Relaxed structures from a DFT study of AlEt3 adsorbed on amorphous HfO2 with 6.7 OH per nm²

They can include metastable forms and reference structures, such as a clean host or a free molecule. Learned potentials proposed many of the starting structures, and made any amorphous part.

A slab (AlC6H29Hf28O63), relaxed in r2SCAN+rVV10 with the first 49 atoms held:
127
Lattice="11.0452 0 0 -0.3012 10.8186 0 0 0 34" pbc="T T F"
H 3.936 6.808 5
O 4.146 7.473 5.655
H 0.503 1.544 6.021
H 2.618 3.776 6.006
O 1.034 0.885 6.479
O 1.971 3.436 6.627
H 6.892 8.544 6.691
O 1.544 9.102 6.869
O 9.528 8.735 7.066
Hf 3.057 7.979 7.209
H 4.377 10.627 7.22
O 2.018 6.307 7.3
O 4.565 9.685 7.311
O 6.901 8.257 7.61
Hf -0.088 9.996 7.559
O 10.165 4.413 7.75
Hf 2.333 1.742 7.914
O 4.261 1.958 7.916
Hf 1.026 4.792 7.981
H 6.879 6.044 7.958
O 9.872 0.572 8.287
O 6.962 5.309 8.578
O 7.571 2.533 8.751
Hf 8.725 8.243 8.782
O 1.72 0.124 8.932
Hf 5.617 9.168 9.042
O 1.548 3.061 9.13
Hf 8.717 4.309 9.109
O 3.958 7.954 9.117
Hf 5.618 2.347 9.356
O 9.403 6.454 9.389
O 10.53 9.066 9.431
O 5.564 0.263 9.567
Hf 8.797 1.012 9.78
O 7.66 9.826 9.836
O 0.983 5.385 9.872
O 5.046 4.194 9.951
O 6.887 7.56 9.973
O 9.74 2.813 10.215
Hf 6.206 5.764 10.69
O 1.466 8.172 10.661
Hf 0.733 10.249 10.7
Hf -0.152 6.857 10.828
Hf 0.517 3.438 10.92
O 7.726 4.499 10.956
O 4.279 2.079 11.061
O 6.846 1.814 11.203
Hf 3.387 7.977 11.179
O 5.192 9.052 11.168
O 9.962 0.17 11.253
O 0.985 1.478 11.333
O 4.171 6.114 11.325
Hf 5.161 0.3 11.64
O 10.294 5.037 11.586
O 2.797 10.182 11.555
Hf 4.018 4.005 11.757
O 9.406 8.098 11.826
Hf 7.395 8.686 11.756
O 2.084 3.872 12.162
O 6.753 6.865 12.458
O 6.705 10.451 12.493
Hf 7.471 3.123 12.601
O 5.767 4.255 12.592
O 0.448 9.901 12.732
O 0.409 6.858 12.914
Hf 10.786 1.066 12.977
O -0.071 3.15 13.218
O 3.031 8.11 13.242
O 8.853 1.737 13.267
O 4.445 0.143 13.539
Hf 10.245 5.14 13.571
O 8.279 4.705 13.792
H 5.736 4.943 13.849
Hf 10.174 8.603 13.811
Hf 2.252 10.089 13.759
O 7.89 8.727 13.898
O 6.532 1.861 14.041
O 3.201 5.203 14.002
Hf 7.902 0.146 14.15
O 1.571 1.226 14.064
Hf 1.861 3.326 14.164
O 3.898 2.874 14.291
O 9.608 10.534 14.345
Hf 7.469 6.636 14.352
Hf 1.941 6.799 14.368
O 9.482 6.803 14.584
O 0.755 5.039 14.82
O 5.834 5.384 14.772
O 1.013 8.627 14.854
Hf 4.917 1.35 15.087
O 3.125 10.696 15.707
O 6.592 0.046 15.787
Hf 4.194 4.687 15.788
H 9.183 8.956 16.039
O 2.381 3.586 16.244
O 2.974 6.469 16.163
O 6.879 7.295 16.241
H 6.234 10.12 16.401
H 2.564 10.696 16.488
O 5.105 2.858 16.577
H 6.125 6.758 16.593
H 1.705 4.12 16.677
H 10.248 7.883 16.927
H 7.764 4.763 17.015
H 3.186 6.954 16.966
C 9.482 8.656 17.056
H 9.426 5.285 17.212
H -0.105 10.293 17.191
H 5.706 2.898 17.324
O 5.018 5.591 17.404
H 4.775 8.933 17.37
C 10.087 9.88 17.744
C 8.529 4.992 17.771
Al 7.804 7.856 17.79
H 9.355 10.686 17.853
H 5.677 5.257 18.017
H 8.766 4.047 18.276
C 5.055 8.923 18.432
H 6.806 10.208 18.363
C 6.559 9.173 18.644
C 8.081 6.111 18.726
H 4.768 7.937 18.807
H 10.437 9.637 18.751
H 4.418 9.66 18.934
H 7.2 5.786 19.3
H 8.856 6.245 19.493
H 6.763 9.15 19.723

A slab (AlC6H29Hf28O63), relaxed in r2SCAN+rVV10 with the first 49 atoms held:
127
Lattice="11.0452 0 0 -0.3012 10.8186 0 0 0 34" pbc="T T F"
H 3.936 6.808 5
O 4.146 7.473 5.655
H 0.503 1.544 6.021
H 2.618 3.776 6.006
O 1.034 0.885 6.479
O 1.971 3.436 6.627
H 6.892 8.544 6.691
O 1.544 9.102 6.869
O 9.528 8.735 7.066
Hf 3.057 7.979 7.209
H 4.377 10.627 7.22
O 2.018 6.307 7.3
O 4.565 9.685 7.311
O 6.901 8.257 7.61
Hf -0.088 9.996 7.559
O 10.165 4.413 7.75
Hf 2.333 1.742 7.914
O 4.261 1.958 7.916
Hf 1.026 4.792 7.981
H 6.879 6.044 7.958
O 9.872 0.572 8.287
O 6.962 5.309 8.578
O 7.571 2.533 8.751
Hf 8.725 8.243 8.782
O 1.72 0.124 8.932
Hf 5.617 9.168 9.042
O 1.548 3.061 9.13
Hf 8.717 4.309 9.109
O 3.958 7.954 9.117
Hf 5.618 2.347 9.356
O 9.403 6.454 9.389
O 10.53 9.066 9.431
O 5.564 0.263 9.567
Hf 8.797 1.012 9.78
O 7.66 9.826 9.836
O 0.983 5.385 9.872
O 5.046 4.194 9.951
O 6.887 7.56 9.973
O 9.74 2.813 10.215
Hf 6.206 5.764 10.69
O 1.466 8.172 10.661
Hf 0.733 10.249 10.7
Hf -0.152 6.857 10.828
Hf 0.517 3.438 10.92
O 7.726 4.499 10.956
O 4.279 2.079 11.061
O 6.846 1.814 11.203
Hf 3.387 7.977 11.179
O 5.192 9.052 11.168
O 9.955 0.171 11.259
O 0.98 1.477 11.335
O 4.173 6.115 11.326
Hf 5.16 0.301 11.641
O 10.293 5.038 11.586
O 2.797 10.183 11.553
Hf 4.02 4.004 11.762
O 9.404 8.1 11.82
Hf 7.387 8.687 11.756
O 2.084 3.873 12.159
O 6.756 6.867 12.459
O 6.702 10.449 12.5
Hf 7.471 3.122 12.602
O 5.772 4.257 12.592
O 0.445 9.907 12.726
O 0.404 6.86 12.91
Hf 10.784 1.065 12.982
O -0.074 3.152 13.216
O 3.027 8.113 13.241
O 8.852 1.733 13.279
O 4.443 0.145 13.538
Hf 10.246 5.143 13.571
O 8.282 4.712 13.796
H 5.735 4.961 13.845
Hf 10.171 8.603 13.785
Hf 2.25 10.091 13.758
O 7.896 8.726 13.902
O 6.53 1.862 14.038
O 3.196 5.212 13.998
O 1.567 1.229 14.063
Hf 7.901 0.141 14.159
Hf 1.86 3.329 14.161
O 3.896 2.878 14.272
Hf 7.479 6.64 14.357
Hf 1.934 6.805 14.373
O 9.608 10.521 14.364
O 9.495 6.817 14.599
O 0.754 5.038 14.818
O 5.831 5.403 14.767
O 1.004 8.637 14.838
Hf 4.913 1.359 15.084
O 3.122 10.704 15.704
O 6.585 0.051 15.788
Hf 4.193 4.701 15.784
O 2.387 3.587 16.238
O 2.97 6.479 16.156
O 6.932 7.261 16.263
H 9.655 8.946 16.407
H 6.223 10.133 16.412
H 2.563 10.702 16.486
O 5.113 2.874 16.563
H 6.152 6.753 16.6
H 1.713 4.117 16.68
H 10.806 6.747 16.909
H 3.145 6.944 16.98
H 7.598 4.676 17.064
H 5.746 2.929 17.283
H 4.82 8.899 17.337
H 9.284 4.999 17.399
O 5 5.606 17.4
C 9.621 8.51 17.419
H 0.738 8.091 17.49
C 10.823 7.58 17.62
C 8.317 4.82 17.882
Al 7.823 7.761 17.855
H 5.642 5.278 18.034
H 9.75 9.392 18.065
H 6.887 10.142 18.331
H 8.402 3.86 18.407
C 5.079 8.936 18.405
H 10.817 7.139 18.621
C 6.586 9.128 18.64
C 7.932 5.994 18.798
H 4.739 7.984 18.823
H 4.463 9.725 18.853
H 7.008 5.758 19.348
H 8.685 6.071 19.594
H 6.767 9.136 19.724

A slab (AlC6H29Hf28O63), relaxed in r2SCAN+rVV10 with the first 49 atoms held:
127
Lattice="11.0452 0 0 -0.3012 10.8186 0 0 0 34" pbc="T T F"
H 3.936 6.808 5
O 4.146 7.473 5.655
H 0.503 1.544 6.021
H 2.618 3.776 6.006
O 1.034 0.885 6.479
O 1.971 3.436 6.627
H 6.892 8.544 6.691
O 1.544 9.102 6.869
O 9.528 8.735 7.066
Hf 3.057 7.979 7.209
H 4.377 10.627 7.22
O 2.018 6.307 7.3
O 4.565 9.685 7.311
O 6.901 8.257 7.61
Hf -0.088 9.996 7.559
O 10.165 4.413 7.75
Hf 2.333 1.742 7.914
O 4.261 1.958 7.916
Hf 1.026 4.792 7.981
H 6.879 6.044 7.958
O 9.872 0.572 8.287
O 6.962 5.309 8.578
O 7.571 2.533 8.751
Hf 8.725 8.243 8.782
O 1.72 0.124 8.932
Hf 5.617 9.168 9.042
O 1.548 3.061 9.13
Hf 8.717 4.309 9.109
O 3.958 7.954 9.117
Hf 5.618 2.347 9.356
O 9.403 6.454 9.389
O 10.53 9.066 9.431
O 5.564 0.263 9.567
Hf 8.797 1.012 9.78
O 7.66 9.826 9.836
O 0.983 5.385 9.872
O 5.046 4.194 9.951
O 6.887 7.56 9.973
O 9.74 2.813 10.215
Hf 6.206 5.764 10.69
O 1.466 8.172 10.661
Hf 0.733 10.249 10.7
Hf -0.152 6.857 10.828
Hf 0.517 3.438 10.92
O 7.726 4.499 10.956
O 4.279 2.079 11.061
O 6.846 1.814 11.203
Hf 3.387 7.977 11.179
O 5.192 9.052 11.168
O 9.937 0.157 11.278
O 0.969 1.475 11.329
O 4.181 6.114 11.335
O 2.772 10.165 11.537
Hf 5.182 0.306 11.642
O 10.299 5.04 11.594
Hf 4.031 3.995 11.778
O 9.406 8.083 11.788
Hf 7.394 8.734 11.754
O 2.086 3.884 12.154
O 6.745 6.917 12.478
O 6.676 10.46 12.545
Hf 7.479 3.107 12.617
O 5.787 4.252 12.601
O 0.416 9.908 12.733
O 0.372 6.877 12.93
Hf 10.792 1.072 12.971
O -0.082 3.148 13.206
O 3.003 8.105 13.24
O 8.857 1.684 13.271
O 4.384 0.164 13.492
Hf 10.211 5.14 13.578
Hf 2.238 10.075 13.743
O 8.275 4.672 13.8
Hf 10.169 8.548 13.755
O 8.015 8.829 13.847
H 5.818 4.821 13.929
O 1.567 1.234 14.037
O 3.209 5.213 14.016
O 6.517 1.85 14.051
Hf 7.902 0.153 14.24
O 3.888 2.866 14.248
Hf 1.861 3.33 14.15
Hf 7.387 6.682 14.365
Hf 1.931 6.792 14.386
O 9.427 6.812 14.608
O 9.733 10.544 14.556
O 0.742 5.039 14.808
O 5.902 5.265 14.849
O 0.977 8.608 14.863
Hf 4.879 1.31 15.067
O 6.08 10.623 15.627
H 8.014 1.994 15.742
O 3.084 10.67 15.675
Hf 4.191 4.671 15.805
O 6.443 7.704 15.801
H 5.968 9.674 15.845
O 2.376 3.561 16.225
O 2.948 6.453 16.174
Al 10.061 0.031 16.418
H 9.514 2.41 16.405
H 5.894 7.203 16.424
H 2.454 10.773 16.402
H 1.307 1.189 16.477
C 8.754 1.612 16.458
O 5.064 2.801 16.571
H 1.7 4.065 16.693
H 9.744 8.333 16.775
H 3.124 6.905 17.004
H 8.109 8.882 16.971
C 0.714 0.661 17.228
C 9.143 9.145 17.213
H 5.64 2.798 17.339
O 4.912 5.548 17.472
H 0.963 10.563 17.498
C 8.089 1.636 17.842
H 7.274 0.908 17.891
H 5.621 5.221 18.026
H 7.688 2.626 18.101
H 0.019 2.459 18.256
C 0.596 1.554 18.47
H 8.787 1.378 18.641
C 9.333 9.094 18.739
H 1.571 1.882 18.845
H 10.366 9.312 19.027
H 9.084 8.115 19.162
H 8.702 9.827 19.249
H 0.088 1.045 19.293

A slab (AlC6H29Hf28O63), relaxed in r2SCAN+rVV10 with the first 49 atoms held:
127
Lattice="11.0452 0 0 -0.3012 10.8186 0 0 0 34" pbc="T T F"
H 3.936 6.808 5
O 4.146 7.473 5.655
H 0.503 1.544 6.021
H 2.618 3.776 6.006
O 1.034 0.885 6.479
O 1.971 3.436 6.627
H 6.892 8.544 6.691
O 1.544 9.102 6.869
O 9.528 8.735 7.066
Hf 3.057 7.979 7.209
H 4.377 10.627 7.22
O 2.018 6.307 7.3
O 4.565 9.685 7.311
O 6.901 8.257 7.61
Hf -0.088 9.996 7.559
O 10.165 4.413 7.75
Hf 2.333 1.742 7.914
O 4.261 1.958 7.916
Hf 1.026 4.792 7.981
H 6.879 6.044 7.958
O 9.872 0.572 8.287
O 6.962 5.309 8.578
O 7.571 2.533 8.751
Hf 8.725 8.243 8.782
O 1.72 0.124 8.932
Hf 5.617 9.168 9.042
O 1.548 3.061 9.13
Hf 8.717 4.309 9.109
O 3.958 7.954 9.117
Hf 5.618 2.347 9.356
O 9.403 6.454 9.389
O 10.53 9.066 9.431
O 5.564 0.263 9.567
Hf 8.797 1.012 9.78
O 7.66 9.826 9.836
O 0.983 5.385 9.872
O 5.046 4.194 9.951
O 6.887 7.56 9.973
O 9.74 2.813 10.215
Hf 6.206 5.764 10.69
O 1.466 8.172 10.661
Hf 0.733 10.249 10.7
Hf -0.152 6.857 10.828
Hf 0.517 3.438 10.92
O 7.726 4.499 10.956
O 4.279 2.079 11.061
O 6.846 1.814 11.203
Hf 3.387 7.977 11.179
O 5.192 9.052 11.168
O 9.962 0.171 11.252
O 0.986 1.478 11.334
O 4.171 6.115 11.327
Hf 5.159 0.299 11.641
O 10.291 5.038 11.585
O 2.799 10.183 11.554
Hf 4.021 4.002 11.763
O 9.403 8.102 11.822
Hf 7.387 8.685 11.758
O 2.083 3.881 12.16
O 6.755 6.866 12.455
O 6.703 10.45 12.504
Hf 7.471 3.122 12.601
O 5.772 4.259 12.593
O 0.451 9.904 12.728
O 0.409 6.858 12.907
Hf 10.782 1.066 12.977
O -0.074 3.151 13.212
O 3.026 8.116 13.243
O 8.849 1.733 13.275
O 4.443 0.147 13.54
Hf 10.249 5.14 13.57
O 8.282 4.709 13.797
H 5.726 4.973 13.839
Hf 10.17 8.608 13.79
Hf 2.252 10.092 13.76
O 7.888 8.722 13.908
O 6.534 1.864 14.048
O 3.2 5.218 14.001
O 1.564 1.228 14.066
Hf 7.899 0.14 14.164
Hf 1.859 3.326 14.158
O 3.894 2.879 14.252
O 9.605 10.526 14.339
Hf 7.485 6.632 14.354
Hf 1.931 6.805 14.367
O 9.499 6.812 14.585
O 0.759 5.034 14.814
O 5.823 5.417 14.761
O 1.002 8.63 14.851
Hf 4.908 1.369 15.081
O 3.12 10.71 15.71
O 6.567 0.042 15.789
Hf 4.191 4.714 15.781
O 2.401 3.576 16.234
O 2.953 6.478 16.163
H 9.736 8.702 16.224
O 7.021 7.185 16.302
H 6.18 10.098 16.376
H 2.539 10.729 16.477
O 5.134 2.897 16.552
H 1.722 4.086 16.691
H 6.223 6.721 16.665
H 7.74 4.419 16.788
H 3.13 6.936 16.989
H 9.94 5.665 17.121
H 8.776 9.877 17.087
H 5.859 2.98 17.178
C 9.35 8.947 17.226
O 5.004 5.633 17.398
C 8.29 4.417 17.739
H 0.148 10.042 17.732
H 8.861 3.48 17.77
Al 8.189 7.423 17.775
C 9.159 5.675 17.895
H 5.334 8.702 17.921
H 5.582 5.237 18.055
C 10.562 9.232 18.116
H 0.15 8.345 18.21
H 7.548 4.351 18.547
H 6.477 9.912 18.527
H 9.702 5.612 18.848
C 5.93 9 18.794
H 10.255 9.513 19.127
C 6.896 7.883 19.218
H 6.311 7.017 19.554
H 5.214 9.286 19.573
H 7.446 8.211 20.11

The free adsorbate (AlC6H15), relaxed in r2SCAN+rVV10:
22
AlC6H15
Al 0.001 -0.001 0.001
C 2.001 2.089 -0.698
C 1.76 0.575 -0.654
H 3.002 2.344 -1.06
H 1.286 2.591 -1.353
H 1.891 2.542 0.289
H 2.528 0.091 -0.035
H 1.918 0.14 -1.65
C -2.655 0.791 1.089
C -1.294 1.332 0.634
H -2.55 0.076 1.908
H -3.326 1.581 1.436
H -3.168 0.265 0.28
H -1.432 2.083 -0.156
H -0.825 1.899 1.451
C 0.65 -2.879 -0.395
C -0.462 -1.908 0.024
H 1.005 -2.67 -1.406
H 1.519 -2.801 0.263
H 0.325 -3.923 -0.376
H -0.829 -2.167 1.026
H -1.343 -2.05 -0.618
